Relaxed surfaces of Mo3B4 (Immm)

Miller indices refer to the conventional cell with roughly a = 3.2 Å, b = 13.7 Å, c = 3.0 Å. A slab's termination, or an adsorbate's site, needn't be the most stable one. Unless it was free, the lattice is the bulk crystal's, which may come from another functional.

A (121) slab (20 B and 15 Mo atoms), relaxed in PBEsol:
35
Lattice="4.3823 0 0 -0.0529 7.2561 0 0 0 23.8885" pbc="T T F"
B 0.092 1.228 7.358
B 3.352 5.434 7.539
Mo 2.272 1.797 7.681
B 3.335 7.14 7.676
B 2.225 4.177 7.912
Mo 1.123 6.276 7.92
Mo 0.034 3.511 8.077
B 2.33 0.428 9.371
Mo 0.101 1.103 9.638
B 1.21 4.741 9.563
Mo 3.388 5.595 9.903
Mo 2.292 2.828 10.081
B 1.19 6.449 10.121
B 0.098 3.488 10.297
B 0.109 7.041 11.482
Mo 2.354 0.456 11.675
B 3.421 4.087 11.657
Mo 1.228 4.942 11.944
Mo 0.155 2.171 12.214
B 3.416 5.796 12.231
B 2.347 2.843 12.406
B 2.358 6.395 13.592
B 1.266 3.435 13.767
Mo 0.164 7.055 13.808
Mo 3.45 4.288 13.985
Mo 2.408 1.524 14.251
B 1.245 5.142 14.326
B 0.178 2.199 14.518
Mo 2.422 6.373 15.811
Mo 1.333 3.607 15.968
B 0.231 5.706 15.976
Mo 0.236 0.83 16.208
B 3.503 2.744 16.212
B 3.485 4.449 16.349
B 2.416 1.4 16.53

A (150) slab (20 B and 15 Mo atoms), relaxed in PBEsol:
35
Lattice="3.0611 0 0 1.5306 10.4554 0 0 0 23.6185" pbc="T T F"
B 3.061 3.031 7.277
B 1.53 7.053 7.394
B 1.53 2.404 7.509
B 3.061 6.396 7.568
Mo 3.06 0.771 7.686
Mo 1.53 4.723 7.828
Mo 3.061 8.687 7.891
B 3.061 5.277 9.398
B 1.53 9.45 9.351
Mo 3.061 2.953 9.594
Mo 1.531 7.033 9.783
Mo 1.53 0.656 9.888
B 1.53 4.616 10.096
B 3.061 8.802 10.079
B 3.061 7.622 11.428
B 3.061 1.372 11.455
Mo 3.061 5.343 11.691
Mo 1.531 9.406 11.809
Mo 1.531 3.013 11.928
B 1.531 0.734 12.191
B 1.531 6.984 12.164
B 3.061 3.74 13.523
B 3.061 10.009 13.539
Mo 3.061 7.7 13.73
Mo 3.061 1.322 13.836
Mo 1.53 5.403 14.025
B 1.531 3.078 14.221
B 1.531 9.361 14.268
Mo 3.061 10.124 15.727
Mo 3.061 3.633 15.791
Mo 1.532 7.585 15.932
B 1.531 1.96 16.05
B 3.062 5.952 16.109
B 3.061 1.303 16.224
B 1.531 5.325 16.341

A (101) slab (40 B and 30 Mo atoms), relaxed in PBEsol:
70
Lattice="4.3823 0 0 0 13.8352 0 0 0 25.5325" pbc="T T F"
B 1.097 6.078 7.354
B 1.097 7.757 7.354
Mo 3.285 6.918 7.556
B 4.377 4.925 7.997
B 4.377 8.91 7.997
B 2.241 1.992 8.403
Mo 2.18 4.384 8.431
Mo 2.18 9.451 8.431
B 2.241 11.843 8.403
Mo 0.021 2.656 8.547
Mo 0.021 11.179 8.547
B 1.144 0.879 9.234
B 1.144 12.956 9.234
Mo 3.292 0 9.521
B 3.343 6.014 9.518
B 3.343 7.822 9.518
Mo 1.134 6.918 9.608
Mo 0.05 4.33 10.549
Mo 0.05 9.505 10.549
B 0.087 1.815 10.551
Mo 2.246 2.558 10.621
B 2.233 5.034 10.561
B 2.233 8.801 10.561
Mo 2.246 11.278 10.621
B 0.087 12.02 10.551
Mo 1.201 0 11.626
B 3.376 0.887 11.637
B 3.376 12.949 11.637
B 1.189 6.016 11.713
Mo 3.407 6.918 11.705
B 1.189 7.819 11.713
B 2.306 1.874 12.768
Mo 0.11 2.55 12.752
Mo 2.293 4.368 12.781
B 0.097 5.044 12.764
B 0.097 8.792 12.764
Mo 2.293 9.467 12.781
Mo 0.11 11.286 12.752
B 2.306 11.961 12.768
Mo 3.378 0 13.828
B 1.214 0.902 13.819
B 1.214 12.934 13.819
B 3.409 6.031 13.895
Mo 1.202 6.918 13.907
B 3.409 7.804 13.895
Mo 0.157 4.36 14.912
Mo 0.157 9.475 14.912
B 0.169 1.884 14.971
Mo 2.352 2.588 14.983
B 2.316 5.102 14.982
B 2.316 8.733 14.982
Mo 2.352 11.248 14.983
B 0.169 11.952 14.971
Mo 1.269 0 15.925
B 3.442 0.904 16.015
Mo 3.492 6.918 16.011
B 3.442 12.931 16.015
B 1.259 6.039 16.298
B 1.259 7.797 16.298
Mo 2.382 4.262 16.986
Mo 2.382 9.573 16.986
Mo 0.223 2.533 17.101
B 0.162 4.925 17.129
B 0.162 8.91 17.129
Mo 0.223 11.302 17.101
B 2.407 1.993 17.535
B 2.407 11.843 17.535
Mo 3.499 0 17.976
B 1.306 0.84 18.179
B 1.306 12.995 18.179

A (170) slab (28 B and 21 Mo atoms), relaxed in PBEsol:
49
Lattice="3.0611 0 0 1.5306 12.9738 0 0 0 26.1153" pbc="T T F"
B 1.53 10.184 7.395
B 3.061 9.577 7.665
Mo 3.061 11.801 7.694
B 3.061 6.253 7.955
Mo 1.53 7.988 8.234
B 1.53 5.665 8.281
Mo 3.061 4.097 8.701
B 3.061 0.009 8.874
Mo 1.531 1.679 9.26
B 3.061 8.794 9.688
B 3.061 12.406 9.731
Mo 1.531 10.588 9.776
Mo 3.061 6.545 10.256
B 1.53 8.26 10.477
B 3.061 2.628 10.614
Mo 1.531 4.343 10.913
B 3.061 11.45 11.281
Mo 3.061 0.293 11.361
B 1.531 2.097 11.427
Mo 3.061 9.231 11.924
B 1.53 10.955 12.106
B 3.061 5.275 12.358
Mo 1.53 6.969 12.565
B 1.531 1.132 12.943
Mo 3.061 2.944 13.058
B 1.53 4.755 13.172
Mo 3.061 11.892 13.55
B 3.061 0.613 13.757
B 3.061 7.907 14.009
Mo 1.531 9.63 14.192
B 1.53 3.791 14.688
Mo 3.061 5.595 14.754
B 1.53 7.411 14.835
Mo 1.53 1.545 15.202
B 3.061 3.26 15.501
B 3.061 10.601 15.638
Mo 1.531 12.317 15.86
Mo 3.061 8.273 16.34
B 1.53 6.456 16.384
B 1.531 10.067 16.427
Mo 1.53 4.208 16.856
B 3.061 5.879 17.242
Mo 3.061 1.791 17.414
B 1.531 0.223 17.834
Mo 3.061 10.874 17.881
B 1.531 12.609 18.161
Mo 1.531 7.061 18.421
B 1.531 9.284 18.451
B 3.061 8.677 18.72
